Relaxed structures: In0.625Ga0.375As/In0.4375Al0.5625As0.4375P0.5625 on In0.375Al0.625As(001)

Each layer is strained to the substrate's lattice, and an alloy is one quasirandom cell.

Bulk In0.4375Al0.5625As0.4375P0.5625, strained in its (001) plane (9 Al, 7 As, 7 In and 9 P atoms), relaxed in r2SCAN+rVV10:
32
Lattice="8.235 0 0 0 8.235 0 0 0 11.2467" pbc="T T T"
Al 4.148 8.209 0.721
Al 8.198 0.032 0.75
Al 4.15 4.136 0.801
In 8.196 4.077 0.828
As 2.08 0.1 2.051
P 2.18 4.028 2.132
P 6.047 4.131 2.237
As 6.149 8.221 2.166
Al 2.169 2.093 3.498
Al 6.081 2.099 3.495
Al 6.129 6.135 3.548
In 2.115 6.16 3.548
As 0.001 2.086 4.697
P 8.123 6.152 4.818
P 4.133 2.069 4.909
P 4.244 6.167 5.014
Al 4.191 0.026 6.222
Al 4.153 4.093 6.281
In 8.202 4.122 6.323
In 8.15 8.232 6.257
P 2.176 4.129 7.614
As 2.17 8.218 7.586
P 6.042 0.098 7.708
P 6.057 4.022 7.728
In 2.116 2.086 9.12
Al 6.112 2.055 9.077
In 6.082 6.182 9.129
In 2.157 6.143 9.159
As 8.118 1.979 10.498
As 8.231 6.249 10.618
As 4.237 2.077 10.655
P 4.128 6.152 10.759

A superlattice of the two layers (15 Al, 34 As, 7 Ga, 26 In and 14 P atoms), relaxed in r2SCAN:
96
Lattice="8.235 0 0 0 8.235 0 0 0 34.9619" pbc="T T T"
In 4.121 0.02 0.714
Ga 4.123 4.111 0.657
In 8.23 4.133 0.736
In 8.225 8.224 0.7
As 2.186 4.125 2.169
As 6.048 4.102 2.164
As 6.177 0.012 2.291
As 2.052 8.231 2.293
In 2.102 2.1 3.829
In 6.137 2.1 3.818
In 2.111 6.138 3.841
In 6.128 6.134 3.792
As 8.211 6.067 5.35
As 8.221 2.166 5.362
As 4.137 2.055 5.481
As 4.147 6.18 5.484
Ga 4.148 4.117 6.838
Ga 8.191 4.119 6.819
In 8.191 8.231 6.831
Ga 4.16 0 6.858
As 2.049 4.118 8.114
As 2.16 -0.001 8.231
As 6.17 4.116 8.285
As 6.072 0 8.405
In 2.091 2.101 9.747
Ga 6.136 2.099 9.746
In 2.091 6.134 9.744
Ga 6.136 6.135 9.744
As 8.134 2.059 11.157
As 8.135 6.174 11.154
As 4.214 2.176 11.278
As 4.213 6.056 11.271
In 8.206 4.118 12.748
In 4.156 8.23 12.727
In 8.191 8.232 12.748
Ga 4.17 4.12 12.781
As 2.156 4.117 14.205
As 6.098 4.127 14.287
As 2.069 8.233 14.273
As 6.161 8.222 14.359
In 2.103 2.073 15.849
In 2.093 6.159 15.85
In 6.146 2.075 15.882
In 6.152 6.156 15.923
As 0.008 1.989 17.41
As 4.122 2.081 17.514
As 4.099 6.15 17.531
As 0.025 6.239 17.452
Al 4.13 0.002 18.829
Al 8.227 0.015 18.849
Al 4.123 4.11 18.915
In -0.001 4.095 18.952
As 2.083 0.088 20.186
As 6.156 8.224 20.246
P 2.189 4.035 20.284
P 6.052 4.126 20.319
Al 2.168 2.086 21.62
Al 6.088 2.098 21.588
Al 6.128 6.134 21.636
In 2.123 6.164 21.689
As 8.233 2.084 22.808
P 8.114 6.152 22.923
P 4.144 2.067 23.012
P 4.261 6.166 23.125
Al 4.199 0.026 24.326
Al 4.16 4.091 24.387
In 8.2 4.122 24.429
In 8.145 8.231 24.364
P 2.179 4.13 25.717
As 2.175 8.219 25.684
P 6.041 0.098 25.814
P 6.058 4.022 25.837
In 2.123 2.084 27.223
Al 6.111 2.053 27.177
In 6.08 6.184 27.235
In 2.162 6.147 27.263
As 8.116 1.969 28.587
As 8.23 6.26 28.716
As 4.245 2.076 28.761
P 4.131 6.155 28.87
Al 8.191 0.038 30.103
In 8.185 4.073 30.145
Al 4.151 8.212 30.078
Al 4.158 4.135 30.154
As 2.076 0.112 31.394
P 2.161 4.02 31.44
As 6.147 8.225 31.535
P 6.065 4.131 31.589
Al 2.146 2.113 32.832
In 2.086 6.146 32.845
Al 6.092 2.109 32.862
Al 6.143 6.13 32.91
As 0.011 2.079 34.087
P 4.109 2.148 34.218
P 8.144 6.163 34.185
P 4.2 6.096 34.291
